Relaxed structures from a DFT study of these cases:
- bulk tetragonal (P4mm) PbTiO3; stress-free
- bulk fcc Pt; stress-free
- a shorted capacitor of tetragonal (P4mm) PbTiO3 (001) between Pt(001) electrodes; 13 cation planes thick, ending in PbO, fcc Pt strained to fit the film, abrupt single-domain model

They can include metastable forms, forms that only their symmetry keeps from distorting, and reference structures, such as a clean host or a free molecule. Many lattices were held, and may come from another functional. Learned potentials proposed many of the starting structures, and made any amorphous part.

A periodic stack of film and electrode (19 O, 7 Pb, 10 Pt and 6 Ti atoms), relaxed in r2SCAN+rVV10 with its third lattice vector free:
42
Lattice="3.8785 0 0 0 3.8785 0 0 0 38.3219" pbc="T T T"
O 1.939 0 1.567
O 0 1.939 1.567
Ti 1.939 1.939 1.873
O 1.939 1.939 3.649
Pb 0 0 4.094
O 1.939 0 5.712
O 0 1.939 5.712
Ti 1.939 1.939 6.038
O 1.939 1.939 7.814
Pb 0 0 8.26
O 1.939 0 9.877
O 0 1.939 9.877
Ti 1.939 1.939 10.203
O 1.939 1.939 11.98
Pb 0 0 12.426
O 1.939 0 14.043
O 0 1.939 14.043
Ti 1.939 1.939 14.368
O 1.939 1.939 16.145
Pb 0 0 16.589
O 1.939 0 18.205
O 0 1.939 18.205
Ti 1.939 1.939 18.53
O 1.939 1.939 20.306
Pb 0 0 20.754
O 1.939 0 22.367
O 0 1.939 22.367
Ti 1.939 1.939 22.696
O 1.939 1.939 24.482
Pb 0 0 24.941
Pt 0 0 27.6
Pt 1.939 1.939 27.647
Pt 1.939 0 29.617
Pt 0 1.939 29.617
Pt 1.939 1.939 31.585
Pt 0 0 31.672
Pt 1.939 0 33.637
Pt 0 1.939 33.637
Pt 0 0 35.529
Pt 1.939 1.939 35.826
O 1.939 1.939 37.814
Pb 0 0 38.278
